Relaxed surfaces of MgIn2S4 (P4122)

Miller indices refer to the conventional cell with roughly a = 7.6 Å, c = 10.7 Å. A slab's termination, or an adsorbate's site, needn't be the most stable one. Unless it was free, the lattice is the bulk crystal's, which may come from another functional.

A (110) slab (24 In, 12 Mg and 48 S atoms), relaxed in r2SCAN+rVV10 with the first 30 atoms held:
84
Lattice="10.727 0 0 0 10.7193 0 0 0 30.4595" pbc="T T F"
In 5.364 9.379 12.534
In 0 4.02 12.562
In 9.331 0 13.833
S 4.106 2.788 13.841
S 6.621 5.252 13.841
In 1.396 8.039 13.833
S 9.489 8.11 13.759
S 1.238 10.648 13.759
Mg 6.661 2.68 13.932
Mg 4.066 5.36 13.932
S 6.752 0.108 13.972
S 9.256 2.609 13.991
S 1.471 5.431 13.991
S 3.975 7.932 13.972
In 2.667 1.34 15.23
In 8.06 6.7 15.23
Mg 6.661 0 16.527
S 9.256 0.071 16.468
S 6.752 2.572 16.487
S 3.975 5.467 16.487
S 1.471 7.969 16.468
Mg 4.066 8.039 16.527
In 9.331 2.68 16.626
In 1.396 5.36 16.626
S 6.621 8.147 16.619
S 4.106 10.612 16.619
S 1.238 2.751 16.701
S 9.489 5.289 16.701
In 5.364 4.02 17.926
In 0 9.379 17.897
S 9.512 2.745 8.228
S 1.215 5.294 8.228
S 4.065 8.218 8.238
S 6.662 10.541 8.238
S 1.593 0.314 8.412
S 9.134 7.725 8.412
S 3.894 2.543 8.606
S 6.833 5.497 8.606
Mg 1.292 2.874 8.723
Mg 9.435 5.166 8.723
In 4.193 0.047 8.751
In 6.534 7.992 8.751
In 0 9.379 8.864
In 8.031 1.447 9.622
In 2.696 6.593 9.622
S 1.223 8.191 11.033
S 9.504 10.567 11.033
In 4.018 2.767 11.124
In 6.709 5.273 11.124
Mg 1.381 0.14 11.233
S 1.41 2.611 11.199
S 9.317 5.428 11.199
Mg 9.346 7.899 11.233
S 3.893 0.098 11.259
S 6.642 2.69 11.321
S 4.085 5.349 11.321
S 6.834 7.942 11.259
S 4.085 8.05 19.138
S 6.642 10.709 19.138
Mg 1.381 2.54 19.226
S 3.893 2.582 19.2
S 6.834 5.457 19.2
Mg 9.346 5.5 19.226
S 1.41 0.068 19.261
S 9.317 7.971 19.261
In 6.709 8.126 19.335
In 4.018 10.632 19.335
S 9.504 2.832 19.427
S 1.223 5.208 19.427
In 8.031 1.233 20.838
In 2.696 6.806 20.838
In 0 4.02 21.595
In 4.193 2.633 21.708
In 6.534 5.407 21.708
Mg 9.435 8.233 21.736
Mg 1.292 10.525 21.736
S 3.894 0.137 21.854
S 6.833 7.902 21.854
S 1.593 2.366 22.047
S 9.134 5.674 22.047
S 6.662 2.858 22.221
S 4.065 5.181 22.221
S 1.215 8.105 22.231
S 9.512 10.654 22.231

A (110) slab (48 In, 24 Mg and 96 S atoms), relaxed in r2SCAN+rVV10 with the first 60 atoms held:
168
Lattice="10.7193 0 0 0 21.4541 0 0 0 30.4305" pbc="T T F"
In 1.34 2.696 12.534
In 6.7 8.031 12.534
In 1.34 13.423 12.534
In 6.7 18.758 12.534
Mg 8.039 1.297 13.831
S 5.467 1.389 13.791
S 7.969 3.892 13.772
S 0.071 6.835 13.772
S 2.572 9.338 13.791
Mg 0 9.43 13.831
Mg 8.039 12.024 13.831
S 5.467 12.116 13.791
S 7.969 14.619 13.772
S 0.071 17.562 13.772
S 2.572 20.065 13.791
Mg 0 20.157 13.831
S 10.612 1.257 13.922
In 5.36 3.967 13.93
In 2.68 6.76 13.93
S 8.147 9.47 13.922
S 10.612 11.984 13.922
In 5.36 14.694 13.93
In 2.68 17.487 13.93
S 8.147 20.197 13.922
S 2.751 4.125 14.005
S 5.289 6.602 14.005
S 2.751 14.852 14.005
S 5.289 17.329 14.005
In 4.02 0 15.23
In 9.379 5.364 15.201
In 4.02 10.727 15.23
In 9.379 16.091 15.201
S 8.11 1.238 16.426
S 10.648 9.489 16.426
S 8.11 11.965 16.426
S 10.648 20.216 16.426
In 0 1.396 16.501
S 5.252 4.106 16.508
S 2.788 6.621 16.508
In 8.039 9.331 16.501
In 0 12.123 16.501
S 5.252 14.833 16.508
S 2.788 17.348 16.508
In 8.039 20.058 16.501
S 0.108 3.975 16.64
Mg 2.68 4.066 16.6
Mg 5.36 6.661 16.6
S 7.932 6.752 16.64
S 0.108 14.702 16.64
Mg 2.68 14.793 16.6
Mg 5.36 17.388 16.6
S 7.932 17.479 16.64
S 2.609 1.471 16.659
S 5.431 9.256 16.659
S 2.609 12.198 16.659
S 5.431 19.983 16.659
In 6.7 2.667 17.897
In 1.34 8.06 17.897
In 6.7 13.394 17.897
In 1.34 18.787 17.897
In 5.252 3.805 6.858
In 2.789 17.656 6.858
S 0.174 1.35 8.163
S 5.36 6.688 8.189
S 7.845 9.351 8.177
S 0.194 12.104 8.177
S 2.679 14.767 8.189
S 7.866 20.103 8.163
S 2.709 3.911 8.267
S 5.331 17.543 8.267
S 10.059 6.072 8.408
S 8.699 15.38 8.408
S 5.186 1.321 8.52
S 8.571 4.505 8.474
S 2.835 9.388 8.535
S 5.204 12.067 8.534
S 10.186 16.947 8.472
S 2.854 20.132 8.521
Mg 0.284 3.726 8.71
In 5.334 9.537 8.698
In 2.706 11.917 8.697
Mg 7.755 17.728 8.711
In 2.657 1.253 8.761
Mg 7.705 6.991 8.753
Mg 0.335 14.463 8.754
In 5.384 20.202 8.761
In 9.379 0.001 9.636
In 9.38 10.726 9.604
In 4.011 5.427 9.802
In 4.028 16.027 9.801
Mg 5.372 1.37 11.139
In 8.07 3.976 11.128
S 10.687 4.118 11.127
In 10.67 6.747 11.126
Mg 2.66 9.396 11.092
Mg 5.38 12.058 11.092
In 8.089 14.706 11.122
S 8.072 17.335 11.128
In 10.689 17.479 11.124
Mg 2.668 20.084 11.139
S 7.968 1.423 11.163
S 5.463 3.942 11.242
S 8.085 6.593 11.153
S 0.055 9.293 11.155
S 5.247 9.476 11.239
S 2.793 11.98 11.239
S 7.985 12.162 11.155
S 10.674 14.862 11.154
S 2.576 17.511 11.243
S 0.072 20.03 11.163
S 2.796 1.207 11.265
S 2.544 6.803 11.251
S 5.495 14.652 11.252
S 5.244 20.246 11.265
S 0.136 1.439 19.179
S 8.153 4.111 19.191
S 10.607 6.615 19.191
S 7.904 9.287 19.18
S 0.104 12.148 19.188
S 8.155 14.884 19.166
S 10.603 17.299 19.165
S 7.936 20.033 19.187
S 5.314 1.228 19.276
In 2.729 1.384 19.309
S 2.625 3.928 19.275
Mg 0.021 4.032 19.339
Mg 8.019 6.695 19.338
S 5.414 6.798 19.275
In 5.31 9.343 19.305
S 2.725 9.498 19.277
S 5.327 11.973 19.304
In 2.71 12.114 19.303
Mg 0.012 14.721 19.291
S 2.608 14.667 19.268
S 5.431 17.515 19.267
Mg 8.027 17.46 19.292
In 5.33 20.066 19.306
S 2.713 20.209 19.302
In 9.388 0.064 20.629
In 9.37 10.663 20.628
In 4.02 5.364 20.827
In 4.02 16.09 20.795
Mg 5.695 1.628 21.677
In 8.065 4.173 21.733
In 10.693 6.554 21.733
Mg 2.345 9.1 21.677
Mg 5.644 12.365 21.721
In 8.016 14.837 21.67
In 0.024 17.342 21.67
Mg 2.395 19.816 21.719
S 10.564 4.024 21.896
S 8.195 6.702 21.896
S 10.546 14.769 21.91
S 8.214 17.413 21.91
S 3.339 0.71 22.023
S 4.699 10.018 22.023
S 3.212 11.585 21.957
S 4.826 20.597 21.958
S 8.039 1.323 22.242
S 0 9.402 22.241
S 8.068 12.179 22.164
S 10.69 20.002 22.164
S 5.554 3.986 22.253
S 2.486 6.74 22.254
S 5.534 14.74 22.268
S 2.506 17.441 22.267
In 10.612 12.286 23.573
In 8.149 19.889 23.572
